Relaxed structures from a DFT study of these cases:
- Ni (Fm-3m)
- pseudomorphic Ni on Au(100)

They can include metastable forms and reference structures, such as a clean host or a free molecule. Learned potentials proposed many of the starting structures, and made any amorphous part.

Whole layers (Au9Ni, net moment 0.9 μB), relaxed in r2SCAN+rVV10 with the first 2 atoms held:
10
Lattice="2.8996 0 0 0 2.8996 0 0 0 38.4" pbc="T T F"
Au 0 0 2
Au 1.45 1.45 4.05
Au 0 0 6.1
Au 1.45 1.45 8.156
Au 0 0 10.209
Au 1.45 1.45 12.265
Au 0 0 14.32
Au 1.45 1.45 16.374
Au 0 0 18.467
Ni 1.45 1.45 20.046

Whole layers (Au9Ni, net moment 0.6 μB), relaxed in PBEsol with the first 2 atoms held:
10
Lattice="2.8872 0 0 0 2.8872 0 0 0 38.236" pbc="T T F"
Au 0 0 1.991
Au 1.444 1.444 4.033
Au 0 0 6.071
Au 1.444 1.444 8.115
Au 0 0 10.157
Au 1.444 1.444 12.202
Au 0 0 14.245
Au 1.444 1.444 16.289
Au 0 0 18.346
Ni 1.444 1.444 19.898

Whole layers (Au9Ni, net moment 0.6 μB), relaxed in rev-vdW-DF2 with the first 2 atoms held:
10
Lattice="2.9225 0 0 0 2.9225 0 0 0 38.7026" pbc="T T F"
Au 0 0 2.016
Au 1.461 1.461 4.082
Au 0 0 6.146
Au 1.461 1.461 8.217
Au 0 0 10.286
Au 1.461 1.461 12.356
Au 0 0 14.425
Au 1.461 1.461 16.494
Au 0 0 18.581
Ni 1.461 1.461 20.152

Whole layers (Au9Ni, net moment 0.7 μB), relaxed in RPBE with the first 2 atoms held:
10
Lattice="2.9686 0 0 0 2.9686 0 0 0 39.3132" pbc="T T F"
Au 0 0 2.048
Au 1.484 1.484 4.147
Au 0 0 6.243
Au 1.484 1.484 8.348
Au 0 0 10.45
Au 1.484 1.484 12.554
Au 0 0 14.656
Au 1.484 1.484 16.759
Au 0 0 18.885
Ni 1.484 1.484 20.466

Whole layers (Au9Ni2, net moment 1.5 μB), relaxed in r2SCAN+rVV10 with the first 2 atoms held:
11
Lattice="2.8996 0 0 0 2.8996 0 0 0 38.4" pbc="T T F"
Au 0 0 2
Au 1.45 1.45 4.05
Au 0 0 6.101
Au 1.45 1.45 8.155
Au 0 0 10.21
Au 1.45 1.45 12.264
Au 0 0 14.318
Au 1.45 1.45 16.372
Au 0 0 18.435
Ni 1.45 1.45 20.144
Ni 0 0 21.309

Whole layers (Au9Ni2, net moment 1.3 μB), relaxed in PBEsol with the first 2 atoms held:
11
Lattice="2.8872 0 0 0 2.8872 0 0 0 38.236" pbc="T T F"
Au 0 0 1.991
Au 1.444 1.444 4.033
Au 0 0 6.073
Au 1.444 1.444 8.117
Au 0 0 10.162
Au 1.444 1.444 12.207
Au 0 0 14.25
Au 1.444 1.444 16.294
Au 0 0 18.343
Ni 1.444 1.444 20.046
Ni 0 0 21.192

Whole layers (Au9Ni2, net moment 1.3 μB), relaxed in rev-vdW-DF2 with the first 2 atoms held:
11
Lattice="2.9225 0 0 0 2.9225 0 0 0 38.7026" pbc="T T F"
Au 0 0 2.016
Au 1.461 1.461 4.082
Au 0 0 6.147
Au 1.461 1.461 8.216
Au 0 0 10.286
Au 1.461 1.461 12.355
Au 0 0 14.424
Au 1.461 1.461 16.493
Au 0 0 18.569
Ni 1.461 1.461 20.292
Ni 0 0 21.445

Whole layers (Au9Ni2, net moment 1.4 μB), relaxed in RPBE with the first 2 atoms held:
11
Lattice="2.9686 0 0 0 2.9686 0 0 0 39.3132" pbc="T T F"
Au 0 0 2.048
Au 1.484 1.484 4.147
Au 0 0 6.245
Au 1.484 1.484 8.349
Au 0 0 10.453
Au 1.484 1.484 12.557
Au 0 0 14.66
Au 1.484 1.484 16.763
Au 0 0 18.875
Ni 1.484 1.484 20.628
Ni 0 0 21.8

Whole layers (Au9Ni3, net moment 2.2 μB), relaxed in r2SCAN+rVV10 with the first 2 atoms held:
12
Lattice="2.8996 0 0 0 2.8996 0 0 0 38.4" pbc="T T F"
Au 0 0 2
Au 1.45 1.45 4.05
Au 0 0 6.102
Au 1.45 1.45 8.157
Au 0.001 0.001 10.212
Au 1.451 1.451 12.267
Au 0.001 0.001 14.321
Au 1.451 1.451 16.377
Au 0.002 0.002 18.444
Ni 1.451 1.451 20.105
Ni 0.002 0.002 21.312
Ni 1.452 1.452 22.508

Whole layers (Au9Ni3, net moment 1.8 μB), relaxed in PBEsol with the first 2 atoms held:
12
Lattice="2.8872 0 0 0 2.8872 0 0 0 38.236" pbc="T T F"
Au 0 0 1.991
Au 1.444 1.444 4.033
Au 0 0 6.072
Au 1.444 1.444 8.116
Au 0 0 10.16
Au 1.443 1.443 12.204
Au 0 0 14.248
Au 1.443 1.443 16.291
Au 0 0 18.343
Ni 1.444 1.444 20.01
Ni 0 0 21.254
Ni 1.444 1.444 22.444

Whole layers (Au9Ni3, net moment 1.8 μB), relaxed in rev-vdW-DF2 with the first 2 atoms held:
12
Lattice="2.9225 0 0 0 2.9225 0 0 0 38.7026" pbc="T T F"
Au 0 0 2.016
Au 1.461 1.461 4.082
Au 0 0 6.147
Au 1.461 1.461 8.216
Au 2.922 2.922 10.285
Au 1.461 1.461 12.354
Au 2.922 2.922 14.423
Au 1.461 1.461 16.492
Au 0 0 18.57
Ni 1.461 1.461 20.253
Ni 0 0 21.503
Ni 1.461 1.461 22.703

Whole layers (Au9Ni3, net moment 2 μB), relaxed in RPBE with the first 2 atoms held:
12
Lattice="2.9686 0 0 0 2.9686 0 0 0 39.3132" pbc="T T F"
Au 0 0 2.048
Au 1.484 1.484 4.147
Au 0 0 6.244
Au 1.484 1.484 8.348
Au 0 0 10.451
Au 1.485 1.485 12.554
Au 0 0 14.657
Au 1.485 1.485 16.759
Au 0 0 18.874
Ni 1.485 1.485 20.585
Ni 0 0 21.844
Ni 1.485 1.485 23.055

Whole layers (Au9Ni, net moment 0.8 μB), relaxed in r2SCAN+rVV10 with the first 2 atoms held:
10
Lattice="2.8996 0 0 0 2.8996 0 0 0 38.4" pbc="T T F"
Au 0 0 2
Au 1.45 1.45 4.05
Au 2.899 2.899 6.099
Au 1.449 1.449 8.154
Au 2.899 2.899 10.207
Au 1.45 1.45 12.261
Au 0.005 0.005 14.313
Au 1.467 1.467 16.383
Ni 2.898 2.898 18.069
Au 1.427 1.427 19.695

Whole layers (Au9Ni), relaxed in PBEsol with the first 2 atoms held:
10
Lattice="2.8872 0 0 0 2.8872 0 0 0 38.236" pbc="T T F"
Au 0 0 1.991
Au 1.444 1.444 4.033
Au 0 0 6.071
Au 1.443 1.443 8.115
Au 0 0 10.157
Au 1.444 1.444 12.202
Au 0.001 0.001 14.243
Au 1.444 1.444 16.283
Ni 0.001 0.001 17.934
Au 1.444 1.444 19.538

Whole layers (Au9Ni), relaxed in rev-vdW-DF2 with the first 2 atoms held:
10
Lattice="2.9225 0 0 0 2.9225 0 0 0 38.7026" pbc="T T F"
Au 0 0 2.016
Au 1.461 1.461 4.082
Au 0 0 6.146
Au 1.461 1.461 8.216
Au 0 0 10.284
Au 1.461 1.461 12.354
Au 0.001 0.001 14.421
Au 1.462 1.462 16.488
Ni 0.001 0.001 18.15
Au 1.462 1.462 19.774

Whole layers (Au9Ni), relaxed in RPBE with the first 2 atoms held:
10
Lattice="2.9686 0 0 0 2.9686 0 0 0 39.3132" pbc="T T F"
Au 0 0 2.048
Au 1.484 1.484 4.147
Au 0 0 6.243
Au 1.484 1.484 8.347
Au 0 0 10.449
Au 1.484 1.484 12.553
Au 0.001 0.001 14.654
Au 1.485 1.485 16.756
Ni 0.001 0.001 18.446
Au 1.485 1.485 20.091
